Relaxed surfaces of Cu3In5Sb2S6 (I-43m)

Miller indices refer to the conventional cell with roughly a = 11.6 Å. A slab's termination, or an adsorbate's site, needn't be the most stable one. Unless it was free, the lattice is the bulk crystal's, which may come from another functional.

A (110) slab (12 Cu, 20 In, 24 S and 8 Sb atoms), relaxed in r2SCAN with the first 32 atoms held:
64
Lattice="10.0358 0 0 -3.3453 9.4618 0 0 0 29.2167" pbc="T T F"
Sb 2.641 0 11.54
In 5.353 0 11.54
Sb -0.88 2.49 11.54
In 1.888 2.67 11.54
S 5.736 4.499 11.54
In -1.784 5.046 11.54
In 4.803 6.792 11.54
S 2.329 6.908 11.54
Cu 5.018 3.548 13.589
S 2.658 3.758 13.627
Cu 1.673 5.914 13.589
Sb 5.81 8.217 13.697
S 5.675 1.277 13.752
S -0.688 5.776 13.752
In 8.148 1.335 13.853
In -1.457 8.127 13.853
In 1.561 2.208 15.364
S 6.003 4.658 15.436
S 2.391 7.212 15.436
Cu 5.018 0 15.637
Cu -1.673 4.731 15.637
S 9.082 2.481 15.838
S -0.688 9.389 15.838
In 4.906 6.939 15.911
In 5.233 3.396 17.422
In 1.457 6.066 17.422
S 6.003 1.045 17.523
S -1.016 6.008 17.523
Sb 2.465 3.486 17.578
S 6.003 8.489 17.648
Cu 8.363 1.183 17.686
Cu -1.673 8.279 17.686
S 2.777 0.143 7.361
S -0.791 2.666 7.361
S 5.867 4.298 7.411
S 2.097 6.964 7.411
In 4.41 6.237 7.643
In 1.549 2.191 8.002
Cu 7.981 4.493 8.077
Cu 1.576 9.022 8.077
In 8.231 1.284 9.191
Sb 5.733 8.107 9.184
In -1.533 8.189 9.191
S 5.752 1.25 9.375
S -0.739 5.84 9.375
Cu 5.12 3.586 9.453
S 2.711 3.834 9.473
Cu 1.674 6.022 9.453
S 9.131 2.266 19.607
S -0.908 9.364 19.607
In 4.928 0.225 19.684
In -1.431 4.721 19.684
Sb 5.885 4.802 19.761
Sb 2.565 7.149 19.761
In 1.571 2.221 19.949
In 5.336 7.546 19.867
Cu 8.193 0.921 21.153
Cu -1.863 8.032 21.153
In 4.758 3.187 21.694
In 1.419 5.548 21.694
S 6.035 1.094 21.774
S -0.98 6.055 21.774
S 6.129 8.668 21.856
Sb 2.152 3.043 22.657

A (100) slab (12 Cu, 20 In, 24 S and 8 Sb atoms), relaxed in r2SCAN:
64
Lattice="11.5883 0 0 0 11.5883 0 0 0 25.9283" pbc="T T F"
In 2.449 2.604 7.144
In 9.139 8.985 7.144
Sb 10.545 1.056 8.002
Sb 1.043 10.533 8.002
Cu 5.794 0 8.446
S 4.564 1.705 8.738
S 1.658 4.597 8.667
S 9.93 6.992 8.667
S 7.024 9.883 8.738
S 7.433 4.164 9.062
S 4.155 7.425 9.062
In 5.794 5.794 9.173
In 11.573 3.132 9.746
In 0.016 8.456 9.746
In 8.58 0.018 9.826
In 3.008 11.57 9.826
Cu 2.843 5.808 10.186
Cu 8.745 5.781 10.186
Cu 5.888 2.861 10.264
Cu 5.7 8.727 10.264
S 4.361 4.344 11.393
S 7.227 7.244 11.393
S 7.137 1.319 11.496
Sb 1.544 1.625 11.531
S 10.249 4.508 11.451
S 1.339 7.081 11.451
Sb 10.044 9.963 11.531
S 4.451 10.27 11.496
In 8.886 2.742 12.681
In 2.702 8.846 12.681
Cu 0 5.794 12.935
In 5.794 5.794 12.857
Cu 5.794 0 12.994
In 0 0 13.071
In 3.092 3.052 13.247
In 8.497 8.536 13.247
Sb 7.338 4.169 14.397
S 1.343 4.476 14.432
S 10.245 7.113 14.432
Sb 4.25 7.419 14.397
S 4.455 1.286 14.477
S 10.155 1.45 14.535
S 1.433 10.138 14.535
S 7.133 10.302 14.477
Cu 2.951 0.013 15.743
Cu 0.094 2.933 15.665
Cu 11.494 8.655 15.665
Cu 8.638 11.575 15.743
In 2.786 5.776 16.102
In 8.803 5.812 16.102
In 5.778 2.662 16.183
In 5.81 8.926 16.183
In 0 0 16.755
S 1.639 1.63 16.866
S 9.949 9.958 16.866
S 10.359 4.089 17.191
S 1.23 7.499 17.191
S 7.452 1.197 17.261
S 4.136 10.391 17.261
Cu 0 5.794 17.482
Sb 4.751 4.739 17.927
Sb 6.838 6.85 17.927
In 8.244 3.191 18.784
In 3.345 8.398 18.784

A (110) slab (12 Cu, 20 In, 24 S and 8 Sb atoms), relaxed in r2SCAN with the first 27 atoms held:
64
Lattice="10.0358 0 0 -3.3453 9.4618 0 0 0 28.6798" pbc="T T F"
Cu 5.018 0 11.267
Cu -1.673 4.731 11.267
S 9.082 2.481 11.468
In 4.906 6.939 11.54
S -0.688 9.389 11.468
In 5.233 3.396 13.052
In 1.457 6.066 13.052
S 6.003 1.045 13.152
Sb 2.465 3.486 13.207
S -1.016 6.008 13.152
Cu 8.363 1.183 13.316
Cu -1.673 8.279 13.316
S 6.003 8.489 13.278
In 4.906 0.316 15.364
In 1.457 2.061 15.364
S 9.02 2.177 15.364
In -1.338 4.731 15.364
Sb 5.987 4.731 15.364
Sb 2.465 7.221 15.364
In 5.233 7.401 15.364
S -0.954 9.23 15.364
Cu 8.363 1.183 17.413
Cu -1.673 8.279 17.413
Sb 2.465 3.486 17.521
S 6.003 8.489 17.45
S 6.003 1.045 17.576
S -1.016 6.008 17.576
Sb 8.945 2.332 6.652
Sb -0.783 9.211 6.652
S 5.737 4.496 7.184
S 2.326 6.907 7.184
In 1.546 2.187 7.545
In 8.16 4.711 7.729
In 1.721 9.264 7.729
In 4.616 6.528 7.85
Cu 4.968 3.614 9.222
S 2.627 3.716 9.152
Cu 1.751 5.888 9.222
In 8.237 1.513 9.314
In -1.319 8.27 9.314
Sb 5.911 8.36 9.368
S 5.717 1.366 9.506
S -0.617 5.845 9.506
In 1.557 2.203 11.017
S 5.999 4.679 11.041
S 2.412 7.216 11.041
In 5.221 3.401 17.7
In 1.466 6.056 17.7
S 9.083 2.492 19.25
S -0.678 9.395 19.25
Cu 5.033 0.022 19.546
Cu -1.657 4.752 19.546
In 5.033 7.118 19.471
S 6.031 4.76 19.61
S 2.478 7.273 19.61
In 1.561 2.208 19.799
Cu 4.679 3.348 20.801
Cu 1.597 5.528 20.801
In 7.923 1.02 20.877
In -1.679 7.81 20.877
S 5.579 1.367 21.287
S -0.571 5.715 21.287
S 2.575 3.641 21.503
Sb 5.795 8.196 21.963

A (110) slab (12 Cu, 20 In, 24 S and 8 Sb atoms), relaxed in r2SCAN with the first 27 atoms held:
64
Lattice="10.0358 0 0 -3.3453 9.4618 0 0 0 28.6798" pbc="T T F"
Cu 5.018 0 11.267
Cu -1.673 4.731 11.267
S 9.082 2.481 11.468
In 4.906 6.939 11.54
S -0.688 9.389 11.468
In 5.233 3.396 13.052
In 1.457 6.066 13.052
S 6.003 1.045 13.152
Sb 2.465 3.486 13.207
S -1.016 6.008 13.152
Cu 8.363 1.183 13.316
Cu -1.673 8.279 13.316
S 6.003 8.489 13.278
In 4.906 0.316 15.364
In 1.457 2.061 15.364
S 9.02 2.177 15.364
In -1.338 4.731 15.364
Sb 5.987 4.731 15.364
Sb 2.465 7.221 15.364
In 5.233 7.401 15.364
S -0.954 9.23 15.364
Cu 8.363 1.183 17.413
Cu -1.673 8.279 17.413
Sb 2.465 3.486 17.521
S 6.003 8.489 17.45
S 6.003 1.045 17.576
S -1.016 6.008 17.576
Sb 9.006 2.337 6.68
Sb -0.798 9.27 6.68
S 5.803 4.531 7.151
S 2.337 6.981 7.151
In 1.541 2.179 7.776
In 8.199 4.691 7.769
In 1.689 9.294 7.769
In 4.589 6.49 7.882
S 2.736 3.869 9.144
Cu 5.037 3.661 9.201
Cu 1.773 5.969 9.201
In 8.248 1.505 9.313
In -1.33 8.278 9.313
Sb 5.901 8.346 9.365
S 5.726 1.396 9.521
S -0.593 5.864 9.521
In 1.57 2.221 10.949
S 6.022 4.693 11.068
S 2.417 7.241 11.068
In 5.225 3.403 17.685
In 1.467 6.061 17.685
S 9.079 2.49 19.257
S -0.679 9.389 19.257
Cu 5.036 0.025 19.55
Cu -1.655 4.756 19.55
In 5.035 7.121 19.457
S 6.028 4.753 19.617
S 2.472 7.268 19.617
In 1.558 2.203 19.785
Cu 4.654 3.377 20.814
Cu 1.632 5.514 20.814
In 7.911 1.022 20.876
In -1.674 7.799 20.876
S 5.562 1.38 21.29
S -0.553 5.704 21.29
S 2.549 3.605 21.539
Sb 5.792 8.191 21.956

A (211) slab (18 Cu, 30 In, 36 S and 12 Sb atoms), relaxed in r2SCAN with the first 32 atoms held:
96
Lattice="10.0358 0 0 0 16.3884 0 0 0 27.7923" pbc="T T F"
S 9.082 8.194 11.901
In 2.007 0 12.133
Sb 9.332 0 12.133
Cu 1.673 4.097 12.133
S 9.348 4.298 12.061
S 9.348 12.09 12.061
Cu 1.673 12.291 12.133
In 1.561 8.194 12.449
S 2.658 5.982 13.178
S 2.658 10.406 13.178
Cu 5.018 6.146 13.316
Cu 5.018 10.243 13.316
S 2.329 2.212 13.41
S 2.329 14.177 13.41
In 4.803 2.312 13.468
In 4.803 14.076 13.468
In 8.148 8.194 14.194
In 8.252 3.824 14.341
S 5.675 8.194 14.31
In 8.252 12.565 14.341
Sb 5.81 0 14.623
S 5.736 4.298 14.614
S 5.736 12.09 14.614
In 8.578 0 14.803
In 1.888 5.882 15.529
In 1.888 10.506 15.529
Sb 9.155 6.037 15.619
Sb 9.155 10.351 15.619
Cu 1.673 2.049 15.681
Cu 1.673 14.34 15.681
S 9.348 2.086 15.891
S 9.348 14.302 15.891
In 8.973 8.194 6.956
S 5.862 0 7.127
Sb 5.965 8.194 7.159
S 5.944 5.214 7.365
S 5.944 11.175 7.365
In 8.111 0 7.974
Cu 7.878 4.222 8.051
Cu 7.878 12.166 8.051
S 9.172 2.302 8.38
S 9.172 14.086 8.38
S 9.001 6.02 8.774
S 9.001 10.368 8.774
Cu 1.284 2.06 9.181
Cu 1.284 14.328 9.181
In 4.806 0 9.344
In 1.281 6.025 9.336
In 1.281 10.363 9.336
S 2.259 0 9.54
In 4.994 4.586 9.501
In 4.994 11.802 9.501
S 2.407 3.916 9.865
Sb 2.87 8.194 9.893
In 5.948 8.194 9.89
S 2.407 12.472 9.865
Sb 5.663 2.242 10.791
In 8.441 2.321 10.85
Sb 5.663 14.146 10.791
In 8.441 14.068 10.85
Cu 8.353 6.155 10.985
Cu 8.353 10.233 10.985
S 6.033 6.127 11.27
S 6.033 10.261 11.27
S 2.369 0 16.734
S 2.602 3.853 16.846
Cu 4.964 3.974 16.837
In 5.264 8.194 16.78
Cu 4.964 12.414 16.837
S 2.602 12.535 16.846
Sb 2.537 8.194 16.931
In 4.836 0 17.172
S 6.128 2.101 17.836
S 5.896 5.956 17.831
S 5.896 10.432 17.831
S 6.128 14.287 17.836
Cu 8.541 1.966 18.064
Cu 8.541 14.422 18.064
In 8.416 6.129 18.349
In 8.416 10.26 18.349
S 9.115 0 19.012
In 1.527 0 19.147
S 8.981 3.891 19.246
S 8.981 12.497 19.246
In 1.385 4.047 19.253
Cu 4.303 5.854 19.253
Cu 4.303 10.535 19.253
In 1.385 12.342 19.253
In 4.555 3.06 19.442
In 4.555 13.328 19.442
In 1.495 8.194 19.56
Sb 8.81 8.194 20.185
S 2.512 6.042 20.414
S 2.512 10.346 20.414
Sb 2.463 2.08 20.913
Sb 2.463 14.309 20.913

A (111) slab (24 Cu, 40 In, 48 S and 16 Sb atoms), relaxed in r2SCAN with the first 39 atoms held:
128
Lattice="16.3884 0 0 8.1942 14.1927 0 0 0 27.6095" pbc="T T F"
Sb 0 0 11.484
S 14.302 3.758 11.5
S 18.475 3.758 11.5
S 10.406 10.507 11.5
S 22.371 10.507 11.5
S 12.492 14.12 11.5
S 20.284 14.12 11.5
In 16.388 6.792 13.645
In 14.076 10.797 13.645
In 18.701 10.797 13.645
In 8.194 0.316 13.749
In 4.37 6.939 13.749
In 12.018 6.939 13.749
Cu 4.097 0 13.861
Cu 12.291 0 13.861
Cu 2.049 3.548 13.861
Cu 14.34 3.548 13.861
Cu 6.146 10.645 13.861
Cu 10.243 10.645 13.861
In 5.882 3.396 14.076
In 10.506 3.396 14.076
In 8.194 7.401 14.076
In 0 0 14.195
S 2.212 1.277 14.517
S 14.177 1.277 14.517
S 8.194 11.639 14.517
S 16.388 4.499 14.579
S 12.09 11.943 14.579
S 20.686 11.943 14.579
Sb 14.232 8.217 14.653
Sb 18.545 8.217 14.653
Sb 16.388 11.952 14.653
S 5.982 1.045 14.846
S 10.406 1.045 14.846
S 3.896 4.658 14.846
Sb 8.194 4.731 14.829
S 12.492 4.658 14.846
S 6.108 8.489 14.846
S 10.28 8.489 14.846
Sb 16.388 1.66 7.73
Sb 9.631 13.363 7.73
Sb 23.145 13.363 7.73
S 8.194 2.235 7.802
In 8.194 4.731 7.771
S 6.033 5.979 7.802
S 10.355 5.979 7.802
Sb 16.388 9.462 7.77
S 4.216 2.434 7.929
S 12.173 2.434 7.929
S 8.194 9.325 7.929
Cu 6.124 1.297 7.991
Cu 10.264 1.297 7.991
Cu 4.185 4.655 7.991
Cu 12.203 4.655 7.991
Cu 6.256 8.241 7.991
Cu 10.133 8.241 7.991
In 13.933 8.044 8.084
In 18.844 8.044 8.084
In 16.388 12.297 8.084
S 14.15 5.665 8.218
S 18.627 5.665 8.218
S 11.981 9.422 8.218
S 20.796 9.422 8.218
S 14.219 13.299 8.218
S 18.558 13.299 8.218
In 3.753 2.167 10.345
In 12.635 2.167 10.345
In 8.194 9.859 10.345
In 8.194 2.089 10.386
In 5.907 6.052 10.386
In 10.482 6.052 10.386
In 16.388 2.636 10.496
Cu 14.345 5.888 10.493
Cu 18.431 5.888 10.493
Cu 12.272 9.479 10.493
Cu 20.505 9.479 10.493
In 10.477 12.875 10.496
In 22.3 12.875 10.496
Cu 14.315 13.018 10.493
Cu 18.462 13.018 10.493
In 16.388 9.462 10.632
S 16.388 6.925 11.141
S 14.191 10.73 11.141
S 18.585 10.73 11.141
Sb 5.974 3.449 11.316
Sb 10.414 3.449 11.316
S 12.486 7.209 11.273
S 20.291 7.209 11.273
Sb 8.194 7.294 11.316
S 16.388 13.968 11.273
In 2.18 1.259 17.006
In 14.208 1.259 17.006
In 8.194 11.675 17.006
Cu 6.181 1.219 17.19
Cu 10.207 1.219 17.19
Cu 4.146 4.744 17.19
Cu 12.242 4.744 17.19
In 16.388 4.834 17.171
Cu 6.159 8.23 17.19
Cu 10.229 8.23 17.19
In 12.381 11.776 17.171
In 20.396 11.776 17.171
In 14.38 8.302 17.439
In 18.397 8.302 17.439
In 16.388 11.781 17.439
In 8.194 4.731 17.601
S 4.285 2.474 17.768
S 12.104 2.474 17.768
S 8.194 9.245 17.768
S 8.194 2.199 17.87
S 6.002 5.997 17.87
S 10.387 5.997 17.87
S 14.16 5.842 17.992
S 18.616 5.842 17.992
S 12.14 9.342 17.992
S 20.637 9.342 17.992
S 14.368 13.201 17.992
S 18.409 13.201 17.992
Sb 16.388 2.407 18.471
Sb 10.279 12.989 18.471
Sb 22.498 12.989 18.471
Sb 16.388 9.462 18.996
In 8.194 0.313 19.822
In 4.368 6.94 19.822
In 12.02 6.94 19.822
In 3.098 1.788 20.115
In 13.291 1.788 20.115
In 8.194 10.616 20.115

A (110) slab (24 Cu, 40 In, 48 S and 16 Sb atoms), relaxed in r2SCAN:
128
Lattice="10.0358 0 0 -3.3453 18.9236 0 0 0 30.7284" pbc="T T F"
Sb 2.264 7.041 6.645
Sb 5.929 9.649 6.593
S -1.051 12.095 7.322
S 8.949 4.316 7.542
In 4.906 7.215 7.493
In 1.182 4.838 7.859
In -1.698 9.762 7.851
Cu -2.191 13.646 8.637
Sb 8.959 1.218 8.708
Sb 2.488 10.884 8.907
S -0.761 15.392 8.944
In 5.332 10.991 9.094
S 5.99 5.812 9.241
Cu 8.438 5.793 9.171
In 1.589 8.215 9.169
In 0.35 12.835 9.198
S 5.801 13.359 9.309
S 2.696 3.569 9.464
S -0.924 8.048 9.463
S 2.181 17.295 9.595
In 1.461 1.44 9.847
Cu 4.923 3.909 9.812
Cu 1.33 15.18 9.879
In 4.54 17.769 9.894
In -1.752 16.645 10.908
In 4.935 7.393 11.01
S 5.784 2.184 11.052
S -0.64 4.72 11.112
In 8.349 2.378 11.225
S 6.063 9.656 11.233
S 2.766 14.054 11.231
Cu 1.701 18.827 11.218
Cu 1.722 4.76 11.259
S 2.411 7.035 11.282
Cu -1.622 9.365 11.27
S -0.513 11.494 11.296
S 2.679 0.025 11.43
Cu 5.186 14.108 11.35
S 5.817 16.358 11.514
In 2.127 11.542 11.571
In 4.882 3.388 13.042
S 2.401 3.433 13.147
In 8.607 5.967 13.079
In -1.669 12.844 13.057
In 1.973 15.473 13.122
S 9.357 0.966 13.191
Sb 5.84 5.993 13.156
S -0.607 8.31 13.152
S 5.879 12.847 13.172
Sb -0.794 15.459 13.177
S 2.699 17.845 13.203
Cu 1.679 1.156 13.256
Cu 1.744 8.111 13.266
Cu 5.307 10.575 13.265
Cu 5.082 17.71 13.295
S 2.952 10.167 13.42
S 2.409 0.232 15.364
In 8.626 1.987 15.364
Sb 5.863 2.235 15.364
Sb -0.65 4.644 15.364
In 2.064 4.653 15.364
S 2.406 7.173 15.364
In 4.888 7.354 15.364
In 8.416 9.06 15.364
S 5.939 9.608 15.364
In 2.037 11.43 15.364
Sb -0.72 11.628 15.364
Sb 2.815 14.091 15.364
In 5.538 14.142 15.364
S 5.736 16.725 15.364
In -1.832 16.843 15.364
In 1.587 18.604 15.364
S 2.952 10.167 17.309
Cu 5.082 17.71 17.433
S 9.357 0.966 17.538
Cu 1.679 1.156 17.472
Cu 1.744 8.111 17.462
Cu 5.307 10.575 17.463
S 2.699 17.845 17.525
S 2.401 3.433 17.581
Sb 5.84 5.993 17.572
In 8.607 5.967 17.65
S -0.607 8.31 17.577
S 5.879 12.847 17.557
Sb -0.794 15.459 17.552
In 1.973 15.473 17.606
In 4.882 3.388 17.686
In -1.669 12.844 17.671
In 2.127 11.542 19.157
S 5.817 16.358 19.214
S 2.679 0.025 19.299
S 2.411 7.035 19.447
S -0.513 11.494 19.432
Cu 5.186 14.108 19.378
In 8.349 2.378 19.503
Cu 1.722 4.76 19.47
Cu -1.622 9.365 19.459
S 6.063 9.656 19.496
S 2.766 14.054 19.498
Cu 1.701 18.827 19.51
S -0.64 4.72 19.617
S 5.784 2.184 19.677
In 4.935 7.393 19.718
In -1.752 16.645 19.821
Cu 1.33 15.18 20.849
In 4.54 17.769 20.835
In 1.461 1.44 20.882
Cu 4.923 3.909 20.916
S 2.181 17.295 21.133
S 2.696 3.569 21.265
S -0.924 8.048 21.266
S 5.801 13.359 21.42
S 5.99 5.812 21.487
In 0.35 12.835 21.531
Cu 8.438 5.793 21.557
In 1.589 8.215 21.56
In 5.332 10.991 21.634
Sb 2.488 10.884 21.822
S -0.761 15.392 21.784
Sb 8.959 1.218 22.02
Cu -2.191 13.646 22.092
In 1.182 4.838 22.87
In -1.698 9.762 22.878
S 8.949 4.316 23.186
In 4.906 7.215 23.236
S -1.051 12.095 23.407
Sb 2.264 7.041 24.083
Sb 5.929 9.649 24.135
